Relaxed surfaces of Ta9AuIr8Ga2Ge7 (P3m1)

Miller indices refer to the conventional cell with roughly a = 4.2 Å, c = 31.3 Å. A slab's termination, or an adsorbate's site, needn't be the most stable one. Unless it was free, the lattice is the bulk crystal's, which may come from another functional.

A (0001) slab (1 Au, 2 Ga, 7 Ge, 8 Ir and 9 Ta atoms), relaxed in r2SCAN with the first 19 atoms held:
27
Lattice="4.2398 0 0 -2.1199 3.6717 0 0 0 44.3468" pbc="T T F"
Ir 2.12 1.224 11.869
Ta 0 2.448 12.766
Ge 2.12 1.224 14.478
Ir 0 2.448 15.358
Ta 0 0 16.21
Ge 0 2.448 17.941
Ir 0 0 18.808
Ta 2.12 1.224 19.659
Ge 0 0 21.391
Ir 2.12 1.224 22.257
Ta 0 2.448 23.108
Ge 2.12 1.224 24.84
Ir 0 2.448 25.706
Ta 0 0 26.557
Ge 0 2.448 28.289
Ir 0 0 29.156
Ta 2.12 1.224 30.006
Ge 0 0 31.738
Ir 2.12 1.224 32.605
Ga 0 2.448 7.811
Au 0 0 8.415
Ta 2.12 1.224 9.328
Ga 0 0 11.11
Ta 0 2.448 33.448
Ge 2.12 1.224 35.212
Ir 0 2.448 36.056
Ta 0 0 36.816

A (11-20) slab (5 Au, 10 Ga, 35 Ge, 40 Ir and 45 Ta atoms), relaxed in r2SCAN:
135
Lattice="7.3435 0 0 0 31.194 0 0 0 23.3795" pbc="T T F"
Au 7.211 2.594 7.44
Ta 4.844 3.72 7.395
Ge 4.967 8.884 7.367
Ge 2.501 12.311 7.364
Ge 0.044 15.745 7.367
Ge 4.934 19.185 7.368
Ge 2.481 22.624 7.368
Ge 0.027 26.063 7.372
Ge 4.918 29.491 7.358
Ga 2.265 1.628 7.522
Ir 4.857 6.228 7.546
Ta 2.537 7.172 7.49
Ta 7.322 10.522 7.512
Ta 4.847 13.956 7.504
Ta 2.394 17.39 7.498
Ta 7.285 20.828 7.499
Ta 4.831 24.264 7.499
Ta 2.379 27.693 7.502
Ta 7.24 31.096 7.479
Ga 7.176 5.231 7.564
Ir 2.438 9.683 7.599
Ir 7.298 13.102 7.57
Ir 4.846 16.54 7.566
Ir 2.393 19.977 7.564
Ir 7.282 23.415 7.566
Ir 4.831 26.852 7.575
Ir 2.374 30.278 7.585
Au 3.699 2.713 9.533
Ta 1.251 3.674 9.483
Ir 1.261 6.212 9.502
Ta 1.249 13.991 9.526
Ta 6.135 17.431 9.526
Ta 3.678 20.87 9.525
Ta 1.222 24.311 9.525
Ta 6.116 27.758 9.529
Ta 3.686 31.173 9.523
Ga 6.116 1.764 9.607
Ga 3.694 5.388 9.591
Ta 6.142 7.123 9.559
Ge 1.246 8.8 9.598
Ir 6.187 9.716 9.594
Ta 3.717 10.553 9.566
Ge 6.145 12.278 9.597
Ir 3.733 13.159 9.59
Ge 3.686 15.72 9.596
Ir 1.276 16.601 9.581
Ge 1.23 19.159 9.595
Ir 6.164 20.042 9.581
Ge 6.117 22.599 9.596
Ir 3.707 23.483 9.581
Ge 3.664 26.038 9.601
Ir 1.252 26.927 9.589
Ge 1.215 29.486 9.608
Ir 6.155 30.386 9.593
Ta 0.035 0.037 11.69
Ga 2.493 1.769 11.69
Au 0.055 2.74 11.69
Ta 4.929 3.677 11.69
Ga 0.042 5.398 11.69
Ir 4.924 6.195 11.69
Ta 2.47 7.066 11.69
Ge 4.923 8.803 11.69
Ir 2.482 9.659 11.69
Ta 0.06 10.559 11.69
Ge 2.478 12.27 11.69
Ir 0.038 13.136 11.69
Ta 4.947 14.009 11.69
Ge 0.028 15.726 11.69
Ir 4.92 16.581 11.69
Ta 2.486 17.449 11.69
Ge 4.914 19.169 11.69
Ir 2.462 20.022 11.69
Ta 0.03 20.89 11.69
Ge 2.458 22.609 11.69
Ir 0.006 23.465 11.69
Ta 4.917 24.33 11.69
Ge 0.001 26.051 11.69
Ir 4.895 26.911 11.69
Ta 2.467 27.778 11.69
Ge 4.91 29.498 11.69
Ir 2.462 30.371 11.69
Ga 6.116 1.764 13.773
Au 3.699 2.713 13.846
Ga 3.694 5.388 13.789
Ta 6.142 7.123 13.821
Ge 1.246 8.8 13.781
Ir 6.187 9.716 13.785
Ta 3.717 10.553 13.814
Ge 6.145 12.278 13.782
Ir 3.733 13.159 13.79
Ge 3.686 15.72 13.783
Ir 1.276 16.601 13.799
Ge 1.23 19.159 13.784
Ir 6.164 20.042 13.799
Ge 6.117 22.599 13.783
Ir 3.707 23.483 13.798
Ge 3.664 26.038 13.779
Ir 1.252 26.927 13.79
Ge 1.215 29.486 13.772
Ir 6.155 30.386 13.787
Ta 1.251 3.674 13.896
Ir 1.261 6.212 13.877
Ta 1.249 13.991 13.854
Ta 6.135 17.431 13.854
Ta 3.678 20.87 13.854
Ta 1.222 24.311 13.854
Ta 6.116 27.758 13.85
Ta 3.686 31.173 13.856
Ga 7.176 5.231 15.815
Ir 4.857 6.228 15.833
Ir 2.438 9.683 15.78
Ir 7.298 13.102 15.81
Ir 4.846 16.54 15.814
Ir 2.393 19.977 15.816
Ir 7.282 23.415 15.814
Ir 4.831 26.852 15.804
Ir 2.374 30.278 15.795
Ga 2.265 1.628 15.858
Au 7.211 2.594 15.94
Ta 2.537 7.172 15.89
Ta 7.322 10.522 15.867
Ta 4.847 13.956 15.875
Ta 2.394 17.39 15.881
Ta 7.285 20.828 15.88
Ta 4.831 24.264 15.88
Ta 2.379 27.693 15.878
Ta 7.24 31.096 15.901
Ta 4.844 3.72 15.984
Ge 4.967 8.884 16.012
Ge 2.501 12.311 16.016
Ge 0.044 15.745 16.012
Ge 4.934 19.185 16.012
Ge 2.481 22.624 16.011
Ge 0.027 26.063 16.008
Ge 4.918 29.491 16.022

A (10-13) slab (3 Au, 6 Ga, 21 Ge, 24 Ir and 27 Ta atoms), relaxed in r2SCAN with the first 27 atoms held:
81
Lattice="4.2398 0 0 2.1199 33.0817 0 0 0 23.6199" pbc="T T F"
Ta 4.24 9.919 10.949
Ta 2.12 13.579 10.943
Ta 4.24 17.239 10.937
Ta 2.12 20.899 10.932
Ta 4.24 24.558 10.926
Ta 2.12 28.217 10.92
Ta 4.24 31.871 10.912
Ta 4.24 2.659 10.981
Ta 2.12 6.264 10.956
Au 2.12 1.322 11.807
Ir 4.24 5.011 11.811
Ir 2.12 8.708 11.819
Ir 4.24 12.369 11.814
Ir 2.12 16.029 11.808
Ir 4.24 19.689 11.802
Ir 2.12 23.349 11.797
Ir 4.24 27.009 11.791
Ir 2.12 30.668 11.786
Ga 4.24 0.029 12.648
Ga 2.12 3.874 12.708
Ge 4.24 7.471 12.68
Ge 2.12 11.144 12.679
Ge 4.24 14.804 12.674
Ge 2.12 18.464 12.668
Ge 4.24 22.124 12.662
Ge 2.12 25.784 12.657
Ge 4.24 29.449 12.653
Ta 4.24 29.427 7.549
Ta 2.12 3.917 7.558
Ta 4.24 7.507 7.577
Ta 2.12 11.148 7.583
Ta 4.24 14.802 7.576
Ta 2.12 18.458 7.571
Ta 4.24 22.116 7.566
Ta 2.12 25.774 7.558
Ta 2.12 33.052 7.589
Au 4.24 2.556 8.231
Ir 2.12 6.273 8.308
Ir 4.24 9.935 8.33
Ir 2.12 13.587 8.324
Ir 4.24 17.243 8.319
Ir 2.12 20.901 8.313
Ir 4.24 24.561 8.308
Ir 2.12 28.221 8.303
Ir 4.24 31.874 8.314
Ga 2.12 1.276 9.163
Ga 4.24 5.08 9.233
Ge 2.12 8.71 9.207
Ge 4.24 12.372 9.206
Ge 2.12 16.027 9.199
Ge 4.24 19.684 9.193
Ge 2.12 23.343 9.188
Ge 4.24 27.001 9.182
Ge 2.12 30.651 9.191
Ta 2.12 8.71 14.443
Ta 4.24 12.366 14.444
Ta 2.12 16.025 14.439
Ta 4.24 19.682 14.433
Ta 2.12 23.339 14.429
Ta 4.24 26.986 14.421
Ta 2.12 30.646 14.434
Ta 2.12 1.403 14.528
Ta 4.24 5.031 14.462
Ir 4.24 7.488 15.202
Ir 2.12 11.148 15.205
Ir 4.24 14.807 15.199
Ir 2.12 18.466 15.194
Ir 4.24 22.124 15.189
Ir 2.12 25.779 15.181
Ir 4.24 29.435 15.156
Au 4.24 0.09 15.288
Ir 2.12 3.806 15.251
Ge 2.12 28.223 15.834
Ga 4.24 31.869 15.838
Ga 4.24 2.615 15.927
Ge 2.12 6.262 15.85
Ge 4.24 9.924 15.868
Ge 2.12 13.589 15.866
Ge 4.24 17.248 15.862
Ge 2.12 20.905 15.857
Ge 4.24 24.56 15.855

A (10-12) slab (3 Au, 6 Ga, 21 Ge, 24 Ir and 27 Ta atoms), relaxed in r2SCAN with the first 34 atoms held:
81
Lattice="4.2398 0 0 0 32.0467 0 0 0 26.8578" pbc="T T F"
Ir 0 5.453 11.246
Ge 2.12 11.644 11.446
Ta 0 27.586 11.427
Au 2.12 1.785 11.64
Ge 0 7.993 11.844
Ta 2.12 23.949 11.828
Ir 0 30.116 12.022
Ta 0 20.311 12.229
Ga 2.12 4.419 12.26
Ir 2.12 26.479 12.423
Ga 0 0.591 12.616
Ta 2.12 16.674 12.63
Ir 0 22.841 12.824
Ta 0 13.036 13.031
Ge 2.12 28.997 13.016
Ir 2.12 19.203 13.225
Ta 2.12 9.398 13.432
Ge 0 25.354 13.416
Ir 0 15.565 13.626
Ta 0 5.765 13.834
Ge 2.12 21.717 13.817
Ir 2.12 11.927 14.027
Ta 2.12 2.184 14.248
Ge 0 18.079 14.218
Ir 0 8.288 14.428
Ge 2.12 14.441 14.619
Ta 0 30.376 14.598
Ir 2.12 4.612 14.82
Ge 0 10.802 15.02
Ta 2.12 26.745 15.001
Au 0 0.944 15.214
Ge 2.12 7.151 15.418
Ta 0 23.108 15.402
Ir 2.12 29.274 15.596
Ta 2.12 28.532 8.017
Ta 0 24.805 8.341
Ta 2.12 21.165 8.748
Ir 2.12 31.116 8.666
Ir 0 27.318 8.839
Ga 2.12 2 8.871
Ta 0 17.524 9.152
Ir 2.12 23.682 9.227
Ge 0 29.783 9.34
Ta 0 0.443 9.409
Ta 2.12 13.883 9.556
Ir 0 20.039 9.626
Ge 2.12 26.193 9.818
Ta 0 10.241 9.968
Ir 2.12 16.395 10.026
Ge 0 22.558 10.225
Ta 2.12 6.59 10.369
Ir 0 12.753 10.429
Ta 0 3.047 10.491
Ge 2.12 18.918 10.63
Ir 2.12 9.103 10.832
Ge 0 15.278 11.033
Ta 2.12 31.197 11.133
Ga 0 3.543 15.814
Ta 2.12 19.475 15.845
Ir 0 25.633 15.89
Ta 0 15.831 16.248
Ga 2.12 31.733 16.237
Ir 2.12 21.996 16.308
Ge 0 28.115 16.342
Ta 2.12 12.176 16.652
Ir 0 18.347 16.726
Ge 2.12 24.484 16.694
Ta 0 8.505 17.055
Ir 2.12 14.693 17.128
Ge 0 20.85 17.11
Ta 2.12 4.819 17.443
Ir 0 11.027 17.528
Ge 2.12 17.197 17.519
Ta 0 1.14 17.854
Ir 2.12 7.337 17.921
Ge 0 13.542 17.914
Ir 0 3.592 18.326
Ge 2.12 9.869 18.304
Ge 0 6.156 18.693
Au 2.12 31.98 18.929
Ga 2.12 2.553 19.22
